Relaxed point defects in V2Ti2GaAlC2 (P-6m2)

Each is one defect in a periodic cell, named by the atoms that it adds and removes. Nearby atoms may have rearranged, and its site needn't be the most stable one. Unless it was free, the lattice is the bulk crystal's, which may come from another functional.

One C vacancy (Al12C23Ga12Ti24V24, net moment 1.8 μB), relaxed in r2SCAN:
95
Lattice="-8.8906 -5.133 0 8.8906 -5.133 0 0 0 13.2782" pbc="T T T"
Ga -4.442 -7.697 0.002
Ga -1.464 -7.71 0.008
Ga -2.964 -5.137 0.002
Ga 0.004 -5.131 0.002
Ga 2.96 -5.131 0.002
Ga 5.927 -5.137 0.002
Ga -4.463 -2.577 0.008
Ga -1.485 -2.564 0.002
Ga 1.482 -2.546 0.008
Ti -2.952 -8.56 2.216
Ti 0.021 -8.567 2.206
Ti -7.409 -5.964 2.206
Ti -4.458 -5.981 2.214
Ti -1.472 -5.996 2.216
Ti 1.482 -6.003 2.214
Ti 4.435 -5.996 2.216
Ti -5.948 -3.434 2.206
Ti -2.975 -3.427 2.216
Ti 0.001 -3.41 2.216
Ti 2.962 -3.41 2.216
Ti -1.469 -0.848 2.214
C -1.475 -9.413 3.411
C -5.929 -6.837 3.411
C -2.96 -6.846 3.4
C 0.005 -6.849 3.411
C 2.958 -6.849 3.411
C -4.452 -4.28 3.411
C -1.482 -4.277 3.401
C 1.482 -4.274 3.4
C 4.445 -4.277 3.401
C -2.967 -1.713 3.4
C 0.002 -1.704 3.411
V -4.438 -7.702 4.501
V -1.465 -7.709 4.493
V 1.482 -7.653 4.523
V -5.886 -5.156 4.523
V -2.958 -5.138 4.501
V 0.001 -5.125 4.501
V 2.962 -5.125 4.501
V 5.921 -5.138 4.501
V -4.462 -2.576 4.493
V -1.489 -2.569 4.501
V 1.482 -2.547 4.493
V -0.041 -0.023 4.523
Al -2.953 -8.555 6.637
Al 0.013 -8.563 6.643
Al -7.409 -5.973 6.643
Al -4.454 -5.983 6.632
Al -1.476 -5.997 6.637
Al 1.482 -5.999 6.632
Al 4.44 -5.997 6.637
Al -5.94 -3.43 6.643
Al -2.974 -3.422 6.637
Al 0.005 -3.413 6.637
Al 2.959 -3.413 6.637
Al -1.473 -0.85 6.632
V -1.484 -7.698 8.779
V 1.482 -7.696 8.772
V -5.924 -5.135 8.772
V -2.962 -5.134 8.774
V 0 -5.131 8.774
V 2.964 -5.131 8.774
V 5.925 -5.134 8.774
V -4.443 -2.565 8.779
V -1.483 -2.568 8.774
V 1.482 -2.569 8.779
V 4.447 -2.568 8.774
V -0.003 -0.002 8.772
C -2.963 -6.845 9.876
C -0.001 -6.842 9.874
C 2.964 -6.842 9.874
C -7.409 -4.277 9.87
C -4.444 -4.278 9.874
C -1.482 -4.277 9.876
C 1.482 -4.276 9.876
C 4.445 -4.277 9.876
C 7.407 -4.278 9.874
C -2.964 -1.712 9.876
C -0.001 -1.712 9.874
C 2.965 -1.712 9.874
Ti 0 -8.555 11.063
Ti -4.444 -5.989 11.066
Ti -1.482 -5.989 11.07
Ti 1.482 -5.987 11.066
Ti 4.445 -5.989 11.07
Ti -5.927 -3.422 11.063
Ti -2.964 -3.422 11.07
Ti 0 -3.422 11.07
Ti 2.964 -3.422 11.07
Ti 5.927 -3.422 11.07
Ti -1.483 -0.856 11.066
Ti 1.482 -0.856 11.063
Ga 1.482 -7.699 13.27
Ga -5.927 -5.133 13.27
Ga 0 0 13.27
